Na2Al2STeSe2 (C2)

Na2Al2STeSe2 was derived from Ag2Al2STe3 (C2; itself a constructed crystal) by replacing 66.7% of the Te by Se in an ordered pattern, then replacing Ag by Na.

Method
Structure relaxed by r2SCAN in our DFT code. Also run on that structure: the hybrid HSE06 (our DFT code). Relaxed separately: PBEsol (our DFT code).

Computing times, on virtual CPUs of a shared Intel Xeon server
Method | k-points | One run
r2SCAN (our DFT code) | 5×5×5 | 2.6 min on 1 CPU
PBEsol (our DFT code) | 5×5×5 | 1.8 min on 1 CPU
MS2 (GPAW) | 5×5×5 | not given
DD-r2SCANH (VASP) | 3×3×3 | not given
HSE06 (our DFT code) | 3×3×3 | 2.3 min on 1 CPU
One run is the wall time to compute the 8-atom cell from scratch, at fixed geometry with those k-points, plus any analysis of its bands, orbitals and charges, which differs between methods. One run of DD-r2SCANH (VASP) leaves out the run for its permittivity. Semilocal runs correct the energies, forces and stresses of HSE06 (our DFT code) for a coarse k-mesh, and a single run's time leaves them out.

The cell's proportions changed by 34% as it relaxed. Spin-orbit coupling is left out of the properties listed below, though the crystal holds Te. The formation energy's elemental references include the S8 molecule. The HSE06 k-mesh is coarse, which can put its gap about 0.05 eV off.

Structure
{"space_group": "C2 (No. 5)", "abc_angstrom": [11.385, 6.623, 6.723], "angles": [90, 122, 90], "sites": [["Al", "4c", 0.1267, 0.462, 0.3916], ["S", "2b", 0, 0.2861, 0.5], ["Na", "4c", 0.3632, 0.5097, 0.1357], ["Te", "2a", 0, 0.669, 0], ["Se", "4c", 0.2507, 0.2143, 0.3147]]}

Properties
Property | r2SCAN | HSE06 | PBEsol
Band gap (eV) | 3.28 | 3.57 | 2.59
Formation energy (eV/atom) | −1.180 | n/a | −0.963
Volume per atom (Å³) | 26.87 | n/a | 26.41
Mean static permittivity | 8.0 | n/a | 9.0
Bulk modulus (GPa) | n/a | n/a | 29

In r2SCAN the valence edge is mainly Te p and Se p. MS0 in the program VASP has no result, as its relaxation didn't settle in 14 steps.

Stability
At 0 K, r2SCAN finds no imaginary vibration at the zone centre, though the machine-learned potential PET-MAD-S 1.6 finds a vibration that is very soft or unstable.